Relaxed structures: amorphous As50Sb12Se38

A learned potential made each cell by melting and quenching, and DFT then relaxed it at 0 K.

A cell of the glass, with its volume free (As50Sb12Se38), relaxed in r2SCAN+rVV10:
100
Lattice="14.1391 0 0 0 14.1391 0 0 0 14.1391" pbc="T T T"
As 12.038 2.745 0.577
Se 7.708 3.085 0.777
As 10.872 13.286 0.833
Se 4.077 2 1.027
Se 9.106 9.954 1.076
As 0.217 3.504 1.25
As 0.714 1.041 1.267
As 10.089 6.068 1.493
As 2.934 9.584 1.493
Se 7.228 13.552 1.543
Se 4.707 5.319 1.628
Se 11.924 7.62 1.551
Se 0.522 9.448 1.879
As 11 11.105 2.058
As 5.859 7.279 2.423
As 9.329 0.119 2.557
Sb 5.841 3.134 2.58
As 2.643 1.234 2.822
Se 3.244 13.022 2.762
As 13.084 0.735 3.029
As 11.541 5.01 3.176
As 1.911 6.155 3.389
As 3.531 8.096 3.387
Se 6.332 10.252 3.785
As 9.607 12.099 3.837
As 13.659 12.606 3.774
Se 10.006 3.321 4.086
Se 7.119 6.167 4.07
Sb 8.974 8.112 4.3
As 0.366 9.389 4.319
Se 0.21 7.05 4.822
Se 0.275 0.392 5.041
Se 2.698 9.668 4.989
As 6.844 0.27 5.053
As 10.997 6.502 5.089
As 11.627 12.331 5.246
Sb 3.292 4.886 5.411
Se 11.589 9.892 5.397
Sb 3.313 12.868 5.356
As 5.544 11.239 5.689
Se 4.633 0.961 5.83
As 10.403 0.833 5.891
As 9.358 4.818 5.898
Se 1.126 3.679 6.142
As 8.19 1.981 6.26
As 7.349 12.613 6.683
As 12.077 2.406 6.884
Se 8.599 7.986 6.875
Se 2.988 6.8 7.136
As 5.315 7.517 7.21
Sb 9.716 10.263 7.486
As 4.989 9.938 7.757
As 10.738 4.19 7.885
Se 1.752 0.07 8.026
As 12.999 8.359 7.969
As 10.271 13.719 8.087
Sb 2.254 2.624 8.367
As 8.357 1.098 8.544
As 13.685 13.385 8.533
As 7.454 4.645 8.557
As 6.251 13.761 8.646
Se 0.86 9.582 8.773
As 12.051 1.113 9.009
As 7.131 10.072 8.977
As 5.518 3.316 9.11
Se 13.522 6.352 9.226
Se 11.285 9.335 9.367
As 9.185 3.217 9.595
As 5.352 7.263 9.697
Se 0.242 3.157 9.891
As 4.078 5.178 9.938
As 7.666 6.537 10.081
Se 6.855 12.117 10.265
Sb 1.273 7.617 10.45
Se 3.328 11.519 10.607
Se 13.819 13.283 10.921
Se 3.701 1.276 11.041
As 5.63 2.589 11.487
As 1.08 11.338 11.543
Se 8.147 9.097 11.907
Sb 0.807 1.8 12.087
Se 11.143 11.418 12.204
As 4.815 4.84 12.275
As 7.209 5.532 12.258
Se 11.908 5.805 12.32
Se 8.838 0.762 12.369
Se 14.003 8.728 12.397
Se 12.3 1.84 12.538
As 4.926 8.911 12.655
Sb 4.138 12.749 12.76
Sb 10.501 9.095 13.112
Se 1.359 4.071 13.363
Sb 8.94 12.384 13.393
As 6.972 7.703 13.48
As 10.57 4.474 13.741
Se 1.711 12.254 13.706
As 6.938 1.08 13.806
Sb 13.727 6.628 13.983
Se 5.5 10.768 14.026
Se 3.228 7.776 14.062

A cell of the glass, with its volume free (As50Sb12Se38), relaxed in r2SCAN+rVV10:
100
Lattice="14.1883 0 0 0 14.1883 0 0 0 14.1883" pbc="T T T"
As 0.411 4.473 0.484
As 3.475 10.154 0.53
Se 7.866 6.428 0.665
Sb 8.423 2.145 0.77
As 4.365 5.047 0.767
As 5.538 8.752 0.948
As 3.961 1.354 1.057
Sb 0.967 7.034 1.354
As 12.003 12.633 1.447
As 9.583 13.025 1.559
Se 11.366 6.989 1.659
As 3.822 13.164 1.735
Se 0.408 0.909 1.876
Se 6.123 12.784 2.267
As 3.359 6.616 2.377
Se 8.946 9.792 2.549
Se 10.362 0.824 2.67
Se 5.631 2.126 2.661
As 0.519 3.227 2.679
As 12.218 3.647 2.905
Sb 9.09 7.055 2.937
Se 0.889 11.609 2.859
Sb 12.701 10.453 2.979
As 12.702 6.068 3.416
Se 8.885 4.197 3.69
As 5.485 10.938 3.667
As 0.622 13.791 3.923
Se 2.675 5.004 4.001
As 3.193 13.711 4.065
As 7.809 10.327 4.585
As 4.412 1.624 4.683
Se 9.054 12.376 4.723
Sb 6.147 5.988 4.805
Se 12.058 2.734 5.114
Se 11.47 6.547 5.393
Se 4.667 8.106 5.445
Se 12.76 10.079 5.643
As 4.397 12.184 5.598
As 5.976 14.105 5.724
As 9.678 4.851 5.797
Se 1.378 2.071 6.085
As 13.923 3.876 6.09
As 14.031 11.971 6.248
Sb 2.858 6.417 6.257
Se 8.125 6.714 6.336
As 4.824 4.697 6.782
As 9.463 0.984 6.914
Se 7.513 2.473 6.85
As 8.568 12.887 7.032
Se 12.317 13.508 6.961
Se 2.322 9.91 7.428
As 10.714 11.929 7.9
Sb 5.473 1.359 8.011
As 14.06 2.359 7.982
Se 6.139 9.883 8.074
Se 1.871 13.603 8.431
As 0.785 11.41 8.513
Sb 5.822 6.276 8.693
Se 1.588 3.741 8.999
Se 11.353 3.994 8.969
As 10.511 1.01 9.239
As 3.976 9.617 9.194
Sb 8.311 4.079 9.503
Se 13.932 6.932 9.487
Se 3.52 7.266 9.476
As 8.887 8.722 9.667
Se 6.886 0.246 9.935
As 3.749 13.087 9.878
As 7.36 10.745 10.024
Se 10.399 12.875 10.054
Se 5.745 4.187 10.231
As 0.29 4.889 10.641
Se 11.075 9.349 10.594
As 8.635 1.7 10.724
As 11.941 7.122 10.944
As 11.869 3.869 11.247
As 2.557 11.37 11.175
As 7.759 7.329 11.417
Sb 3.547 1.131 11.454
Se 12.661 1.674 11.525
Se 9.018 5.323 11.751
As 5.762 9.774 11.777
As 0.59 12.717 11.85
Se 2.268 5.565 11.913
As 0.64 9.098 12.034
As 4.355 11.564 12.849
Se 13.138 7.673 12.988
Se 1.696 0.259 13.096
Se 6.506 2.892 13.122
Sb 4.913 6.974 13.184
As 5.493 0.738 13.341
As 9.359 0.009 13.55
As 8.813 8.206 13.486
As 2.451 8.201 13.56
As 2.547 3.878 13.661
As 0.36 11.015 13.67
As 7.173 10.079 13.805
Se 10.378 3.571 13.913
Se 12.162 10.869 13.951
Sb 11.692 1.302 14.099

A cell of the glass, with its volume free (As50Sb12Se38), relaxed in r2SCAN+rVV10:
100
Lattice="14.2566 0 0 0 14.2566 0 0 0 14.2566" pbc="T T T"
Se 3.052 4.058 0.161
As 13.719 8.703 0.561
Se 3.672 8.173 0.732
Sb 4.341 14.03 0.687
As 11.897 5.076 0.751
Se 0.552 0.218 0.942
As 0.819 6.699 1.026
As 7.473 12.406 1.246
Sb 5.573 2.787 1.299
Se 6.867 4.999 1.307
As 10.772 10.633 1.303
Se 7.874 8.689 1.351
Se 3.416 11.644 1.439
Sb 12.264 0.491 1.493
As 11.549 8.265 1.666
As 6.185 10.346 1.843
Sb 0.471 12.096 2.107
Se 10.592 3.665 2.152
As 0.206 3.465 2.281
Se 7.485 1.476 2.494
As 13.462 5.711 2.552
As 6.08 13.808 2.793
Se 3.711 2.277 3.223
As 12.444 2.505 3.262
Se 1.085 9.165 3.316
Sb 3.663 8.398 3.387
Se 3.322 5.85 3.541
Se 12.384 12.956 3.486
As 6.793 7.31 3.821
As 9.282 7.165 4.137
Se 1.962 12.646 4.208
As 1.325 0.664 4.38
As 6.726 5.033 4.892
As 7.049 11.022 4.86
Se 12.22 9.463 5.234
Sb 13.097 0.314 5.545
As 4.389 2.541 5.465
As 9.159 5.081 5.493
As 12.045 7.033 5.538
Se 8.616 14.103 5.489
As 0.346 9.419 5.641
As 9.229 11.785 5.81
Se 0.579 4.128 5.877
As 6.53 8.759 5.857
Sb 3.287 5.125 6.099
As 5.326 12.26 6.117
Se 0.131 7.096 6.235
As 8.928 8.528 6.275
As 2.693 0.986 6.43
As 6.436 0.191 6.456
Se 13.2 12.37 6.94
Se 5.82 5.556 7.02
Se 2.984 7.668 6.985
As 0.704 2.261 7.25
As 8.996 6.431 7.604
Se 11.377 6.718 7.835
Sb 1.344 12.327 7.855
As 8.87 11.967 8.229
As 5.227 11.094 8.318
Se 8.607 3.312 8.54
As 7.415 10.006 8.551
As 10.789 0.565 8.697
Se 12.113 2.583 8.66
Se 10.734 10.634 8.923
As 6.826 0.349 8.99
Se 3.014 4.624 9.018
Se 0.749 10.042 9.123
Sb 1.676 6.965 9.163
As 1.208 3.102 9.549
As 5.333 2.339 9.581
Se 5.149 13.013 9.744
As 2.633 1.035 9.775
As 6.88 4.312 9.869
Se 0.682 13.813 9.884
As 9.291 1.776 10.281
As 11.709 13.643 10.709
Sb 2.755 10.333 10.821
As 11.328 3.127 10.879
Se 3.377 7.817 10.98
As 7.588 9.797 11.047
Se 8.564 7.667 11.066
As 9.911 10.695 11.204
Se 13.393 6.415 11.617
Se 9.501 13.076 11.557
Sb 13.117 10.761 11.725
Se 3.007 1.01 12.144
Se 12.333 1.277 12.068
As 5.158 2.179 12.074
Se 7.885 3.997 12.065
As 4.147 4.491 12.379
As 12.498 8.24 12.729
Se 1.192 10.633 12.865
Sb 6.402 5.889 13.168
As 0.811 5.18 13.275
Se 6.293 13.085 13.511
As 10.292 7.617 13.728
As 9.158 9.818 13.898
Se 12.296 11.795 14.095
As 13.582 3.436 14.207
As 4.664 10.2 14.154

A cell of the glass, with its volume free (As50Sb12Se38), relaxed in r2SCAN+rVV10:
100
Lattice="14.2236 0 0 0 14.2236 0 0 0 14.2236" pbc="T T T"
As 0.194 2.106 0.007
Se 7.881 13.675 0.073
Se 3.783 7.324 0.318
Se 12.428 13.951 0.334
Sb 4.122 2.465 0.486
As 13.981 10 1.154
Se 6.99 4.377 1.27
Se 1.19 11.956 1.298
Se 7.238 8.681 1.831
Sb 9.325 3.387 1.869
As 13.438 4.234 1.953
As 1.246 1.22 2.07
Se 10.107 5.837 2.133
As 6.108 10.837 2.057
As 1.051 5.903 2.195
As 13.865 13.579 2.236
Sb 4.993 7.484 2.601
Se 4.726 13.699 2.841
As 13.408 7.403 2.881
As 12.405 10.91 2.914
Se 10.808 9.125 3.216
Se 4.224 9.899 3.278
As 12.031 5.457 3.571
As 0.099 2.752 3.718
Se 3.546 4.215 3.753
As 6.721 14.206 4.063
Se 6.53 2.364 4.271
Se 12.243 1.758 4.363
Sb 2.861 13.098 4.537
As 1.572 5.35 4.557
As 2.291 7.749 4.661
Se 13.918 10.567 4.755
Se 8.405 11.289 4.891
As 14.108 8.162 5.173
Se 9.212 3.963 5.708
Sb 10.276 9.656 5.717
Se 8.773 7.533 5.815
Se 2.732 1.178 5.908
Sb 4.553 3.106 5.865
As 6.711 8.814 5.94
Se 4.543 11.836 6.083
Se 5.439 6.745 6.197
Se 9.485 0.111 6.344
As 6.004 13.696 6.414
As 11.265 4.755 6.644
As 11.93 2.361 6.753
As 3.422 7.87 6.91
As 8.078 12.445 6.982
Se 0.311 13.322 7.02
Sb 8.188 2.143 7.317
As 2.472 5.651 7.478
Se 13.923 2.429 7.967
Sb 0.917 11.049 8.186
As 6.627 9.852 8.281
As 0.302 6.271 8.513
Sb 2.67 0.323 8.581
As 8.278 5.41 8.916
Se 11.581 7.414 8.865
As 8.933 9.001 8.865
As 3.396 12.012 8.981
Sb 12.927 14.172 9.029
Se 5.204 1.074 9.127
As 10.765 5.126 9.086
Se 3.681 4.658 9.264
Se 9.699 2.199 9.465
As 5.635 7.895 9.452
As 9.857 12.378 9.947
As 1.219 8.121 9.966
Se 13.604 11.71 10.138
Sb 1.174 4.508 10.408
As 7.93 7.341 10.417
As 8.014 3.596 10.622
As 7.454 12.331 10.708
As 10.033 10.094 10.816
As 4.098 1.878 11.142
Se 4.538 9.337 11.062
Se 2.552 12.828 11.139
Se 13.624 1.317 11.191
As 11.547 7.426 11.346
As 2.127 6.64 11.734
As 13.669 8.676 11.79
Se 12.854 5.318 11.889
As 8.104 0.18 12.02
As 4.584 13.841 11.998
As 10.43 13.508 12.077
Se 5.609 5.02 12.212
As 8.126 10.571 12.318
As 9.45 4.674 12.376
As 5.874 2.666 12.651
As 0.132 14.146 12.979
As 0.102 6.758 13.227
Sb 5.717 8.656 13.314
As 12.414 10.347 13.445
Se 2.006 3.568 13.58
As 7.482 5.753 13.575
Se 10.001 2.748 13.667
As 9.531 11.943 13.826
Se 11.324 8.422 14.134
Se 5.028 11.021 14.098
Se 3.58 14.208 14.15

A cell of the glass, with its volume free (As50Sb12Se38), relaxed in r2SCAN+rVV10:
100
Lattice="14.2492 0 0 0 14.2492 0 0 0 14.2492" pbc="T T T"
As 1.946 1.394 0.102
As 10.305 0.26 0.22
As 9.975 9.909 0.227
Se 0.279 6.765 0.338
Sb 8.408 7.63 0.333
As 8.101 3.455 0.374
Sb 4.745 7.445 0.67
As 6.264 4.942 1.111
Sb 12.797 5.019 1.226
Se 13.476 0.093 1.563
Se 7.359 10.955 1.818
As 2.791 14.115 1.816
As 5.013 0.97 1.863
Se 3.227 9.318 1.955
Se 0.649 3.638 2.075
Se 13.155 9.704 2.14
Se 9.716 1.466 2.237
As 4.355 3.765 2.204
Se 10.888 12.194 2.319
Se 3.349 5.983 2.421
Se 9.43 6.28 2.615
Sb 0.438 7.723 2.775
Sb 5.145 11.758 2.849
As 14.039 1.781 3.284
As 7.304 5.518 3.318
Se 12.499 6.342 3.392
Se 6.096 14.109 3.647
Se 6.625 7.824 3.685
Se 2.035 1.035 3.822
Sb 9.188 10.821 3.768
As 10.696 14.085 3.823
Sb 13.64 11.613 3.87
Sb 4.114 8.3 4.242
Se 1.386 10.269 4.994
Se 8.85 13.067 5.025
Se 5.178 10.649 5.191
As 5.318 2.357 5.549
Se 11.988 10.673 5.633
Sb 2.516 12.459 5.819
Se 10.713 4.037 5.95
Se 5.095 4.74 6.097
As 9.259 7.474 6.245
Se 0.102 13.741 6.203
Se 14.222 3.945 6.613
As 12.445 5.572 6.616
As 8.777 5.098 6.832
Se 3.505 1.465 6.881
As 7.243 1.858 7.061
Se 8.661 10.661 7.233
As 2.101 7.994 7.601
Sb 12.983 12.062 7.653
As 6.353 13.831 7.68
As 10.911 8.226 7.944
Se 10.934 13.693 7.961
Se 14.156 8.682 8.303
Sb 13.067 2.394 8.39
As 4.727 4.457 8.396
As 8.498 8.526 8.378
Se 2.571 11.876 8.358
As 3.725 9.787 8.457
As 4.56 0.777 8.945
As 11.695 6.124 9.011
As 9.628 11.983 9.049
As 2.322 4.201 9.065
Se 0.694 0.731 9.239
As 6.224 2.612 9.186
As 9.44 5.265 9.218
Se 9.899 2.93 9.548
As 4.996 6.648 9.507
As 2.507 6.637 9.641
As 7.641 13.33 9.777
Se 6.461 11.261 9.996
Se 13.798 3.919 10.449
As 14.089 8.322 10.739
Se 3.386 9.556 10.853
As 11.815 9.419 11.01
As 1.086 10.46 11.013
As 3.469 3.575 11.185
Se 12.492 11.724 11.336
As 0.624 1.886 11.358
As 5.085 5.471 11.68
As 10.343 3.143 11.932
Se 12.979 0.557 12.116
Se 6.735 8.25 12.249
As 4.781 13.753 12.301
As 9.151 1.043 12.404
As 8.523 4.735 12.483
Sb 6.563 10.763 12.602
Se 9.15 11.135 12.583
As 2.542 14.015 12.568
As 3.245 6.713 12.776
As 6.94 2.001 12.986
As 2.128 4.531 13.105
Se 10.161 6.379 13.115
Se 1.213 10.547 13.413
As 12.063 8.996 13.462
As 13.13 11.243 13.675
As 3.81 3.025 14.125
As 12.395 1.576 14.218
As 6.248 14.187 14.218

A cell of the glass, with its volume free (As50Sb12Se38), relaxed in r2SCAN+rVV10:
100
Lattice="14.3204 0 0 0 14.3204 0 0 0 14.3204" pbc="T T T"
As 13.365 8.631 0.123
Sb 2.654 1.68 0.24
As 7.139 3.34 0.333
Se 12.744 6.309 0.341
Sb 7.569 12.962 0.589
As 0.364 13.265 0.611
Se 2.011 10.273 0.862
As 9.907 1.549 1.034
As 12.38 1.942 0.968
As 9.406 3.982 0.998
Se 5.502 11.449 1.036
Se 4.926 1.057 1.35
As 12.55 13.88 1.652
As 6.309 6.304 1.838
As 0.009 11.206 1.87
As 9.18 11.274 1.94
Sb 3.739 13.102 1.918
Se 3.929 6.487 2.135
Sb 0.012 6.2 2.406
Se 1.518 2.209 2.522
As 10.851 9.117 2.483
As 6.285 3.936 2.596
Sb 4.185 8.912 3.042
Se 9.673 7.251 3.105
Se 13.299 8.342 3.552
Se 12.787 4.582 3.718
As 13.837 0.027 3.794
As 9.982 12.595 3.848
Se 10.2 2.25 3.95
As 0.936 12.307 3.933
Sb 3.588 1.88 4.23
Sb 8.501 4.256 4.201
As 7.744 13.637 4.186
Se 6.462 8.766 4.327
Se 4.189 13.577 4.439
As 5.516 10.909 4.932
Se 13.145 12.363 5.037
Sb 11.91 6.585 5.144
Se 3.073 4.877 5.204
Se 2.588 8.804 5.166
As 9.247 10.653 5.259
Sb 9.002 0.965 5.881
Se 7.222 2.854 6.034
As 1.136 3.669 6.098
As 7.365 12.057 6.084
Se 1.984 1.359 6.219
Se 14.309 6.57 6.515
As 4.007 9.963 6.71
Se 11.077 4.119 6.856
As 12.399 9.862 6.992
Se 8.246 6.585 7.087
As 2.426 11.839 7.097
Se 10.347 11.082 7.35
As 2.651 4.876 7.602
As 5.863 6.69 7.57
As 4.096 13.562 7.802
As 4.455 3.216 8.061
As 13.039 3.453 8.06
As 11.688 7.935 8.358
As 13.384 11.603 8.446
Sb 8.948 4.462 8.456
Se 12.529 1.237 8.79
As 13.945 7.062 8.821
As 7.077 0.35 8.911
Se 1.295 10.744 8.97
As 5.438 8.728 9.076
As 5.899 12.495 9.203
As 5.856 4.912 9.272
Se 3.191 7.911 9.28
Se 9.192 13.795 9.745
As 2.851 0.072 9.774
As 10.513 1.472 10.133
As 13.248 4.968 10.072
Se 10.45 5.665 10.22
As 3.953 2.22 10.28
Se 1.323 4.269 10.379
Se 8.96 9.142 10.427
Se 12.136 11.071 10.453
As 11.344 8.785 10.63
As 6.307 1.705 10.846
As 8.271 6.877 10.908
Sb 4.11 6.122 11
As 4.332 12.868 11.083
Se 5.836 8.064 11.473
As 11.348 0.229 12.113
As 0.142 8.576 12.218
Se 5.605 0.034 12.412
As 1.566 10.607 12.791
Se 12.81 1.993 12.945
Se 14.023 12.149 12.871
Sb 0.954 4.706 12.957
Se 8.457 11.363 13.04
Se 9.283 0.963 13.084
Se 10.01 4.614 13.082
Se 1.85 7.167 13.197
As 8.668 6.601 13.382
Se 3.343 4.078 13.835
As 6.426 5.54 13.78
As 10.599 11.512 14.202
As 10.941 9.037 14.251
